Relaxed structures: Mg(0001) on Al-ended Ti2AlN(0001) (211 MAX structure)

The metal film is strained to fit the substrate, and the learned potential PET-MAD placed it. DFT then relaxed the substrate's upper half and the film's two nearest planes, with the rest of the film rigid.

The substrate's slab alone (26 Al, 26 N and 52 Ti atoms), relaxed in r2SCAN+rVV10:
104
Lattice="-2.9709 10.2916 0 -7.4273 -7.7187 0 0 0 32.6247" pbc="T T F"
Ti -7.429 -6.002 5.5
Ti -5.944 -3.429 5.5
Ti -7.429 -0.856 5.5
Ti -4.458 -0.856 5.5
Ti -1.487 -0.856 5.5
Ti -8.915 1.717 5.5
Ti -5.944 1.717 5.5
Ti -2.973 1.717 5.5
Ti -7.429 4.29 5.5
Ti -4.458 4.29 5.5
Ti -1.487 4.29 5.5
Ti -5.944 6.863 5.5
Ti -2.973 6.863 5.5
N -5.944 -5.144 6.629
N -7.429 -2.571 6.629
N -4.459 -2.571 6.629
N -8.915 0.002 6.629
N -5.944 0.002 6.629
N -2.973 0.002 6.629
N -0.002 0.002 6.629
N -7.429 2.575 6.629
N -4.459 2.575 6.629
N -1.488 2.575 6.629
N -5.944 5.148 6.629
N -2.973 5.148 6.629
N -4.459 7.721 6.629
Ti -7.429 -4.287 7.791
Ti -4.458 -4.287 7.791
Ti -8.915 -1.714 7.791
Ti -5.944 -1.714 7.791
Ti -2.973 -1.714 7.791
Ti -7.429 0.859 7.791
Ti -4.458 0.859 7.791
Ti -1.487 0.859 7.791
Ti -8.915 3.432 7.791
Ti -5.944 3.432 7.791
Ti -2.973 3.432 7.791
Ti -4.458 6.005 7.791
Ti -2.973 8.578 7.791
Al -7.427 -6.003 10.035
Al -5.942 -3.431 10.035
Al -7.427 -0.858 10.035
Al -4.456 -0.858 10.035
Al -1.485 -0.858 10.035
Al -8.913 1.715 10.035
Al -5.942 1.715 10.035
Al -2.971 1.715 10.035
Al -7.427 4.288 10.035
Al -4.456 4.288 10.035
Al -1.485 4.288 10.035
Al -5.942 6.861 10.035
Al -2.971 6.861 10.035
Ti -7.427 -4.288 12.27
Ti -4.456 -4.288 12.27
Ti -8.913 -1.715 12.27
Ti -5.942 -1.715 12.27
Ti -2.971 -1.715 12.27
Ti -7.427 0.858 12.27
Ti -4.456 0.858 12.27
Ti -1.485 0.858 12.27
Ti -8.913 3.431 12.27
Ti -5.942 3.431 12.27
Ti -2.971 3.431 12.27
Ti -4.456 6.003 12.27
Ti -2.971 8.576 12.27
N -5.942 -5.145 13.432
N -7.427 -2.573 13.432
N -4.456 -2.573 13.432
N -8.913 0 13.432
N -5.942 0 13.432
N -2.971 0 13.432
N 0 0 13.432
N -7.427 2.573 13.432
N -4.456 2.573 13.432
N -1.485 2.573 13.432
N -5.942 5.146 13.432
N -2.971 5.146 13.432
N -4.456 7.719 13.432
Ti -7.427 -6.003 14.613
Ti -5.942 -3.43 14.613
Ti -7.427 -0.858 14.613
Ti -4.456 -0.858 14.613
Ti -1.485 -0.858 14.613
Ti -8.913 1.715 14.613
Ti -5.942 1.715 14.613
Ti -2.971 1.715 14.613
Ti -7.427 4.288 14.613
Ti -4.456 4.288 14.613
Ti -1.485 4.288 14.613
Ti -5.942 6.861 14.613
Ti -2.971 6.861 14.613
Al -7.427 -4.288 16.838
Al -4.456 -4.288 16.838
Al -8.913 -1.715 16.838
Al -5.942 -1.715 16.838
Al -2.971 -1.715 16.838
Al -7.427 0.858 16.838
Al -4.456 0.858 16.838
Al -1.485 0.858 16.838
Al -8.913 3.431 16.838
Al -5.942 3.431 16.838
Al -2.971 3.431 16.838
Al -4.456 6.004 16.838
Al -2.971 8.576 16.838

The strained film alone (48 Mg atoms), relaxed in r2SCAN+rVV10:
48
Lattice="-2.9709 10.2916 0 -7.4273 -7.7187 0 0 0 32.6247" pbc="T T F"
Mg -5.206 -4.567 18.958
Mg -7.434 -2.422 18.958
Mg -4.463 -1.565 18.958
Mg -1.492 -0.707 18.958
Mg -6.691 0.579 18.958
Mg -3.72 1.437 18.958
Mg -0.75 2.295 18.958
Mg -8.92 2.723 18.958
Mg -5.949 3.581 18.958
Mg -2.978 4.439 18.958
Mg -5.206 6.583 18.958
Mg -2.235 7.44 18.958
Mg -6.938 -4.138 21.613
Mg -3.967 -3.28 21.613
Mg -6.196 -1.136 21.613
Mg -3.225 -0.278 21.613
Mg -0.254 0.579 21.613
Mg -8.424 1.008 21.613
Mg -5.453 1.866 21.613
Mg -2.482 2.724 21.613
Mg -7.681 4.01 21.613
Mg -4.71 4.868 21.613
Mg -1.739 5.725 21.613
Mg -3.967 7.869 21.613
Mg -5.205 -4.567 24.258
Mg -7.434 -2.423 24.258
Mg -4.463 -1.565 24.258
Mg -1.492 -0.708 24.258
Mg -6.691 0.579 24.258
Mg -3.72 1.436 24.258
Mg -0.749 2.294 24.258
Mg -8.919 2.723 24.258
Mg -5.948 3.581 24.258
Mg -2.977 4.438 24.258
Mg -5.205 6.582 24.258
Mg -2.234 7.44 24.258
Mg -6.938 -4.138 26.821
Mg -3.968 -3.281 26.821
Mg -6.196 -1.136 26.821
Mg -3.225 -0.279 26.821
Mg -0.254 0.579 26.821
Mg -8.424 1.008 26.821
Mg -5.453 1.865 26.821
Mg -2.482 2.723 26.821
Mg -7.681 4.009 26.821
Mg -4.71 4.867 26.821
Mg -1.739 5.725 26.821
Mg -3.968 7.869 26.821
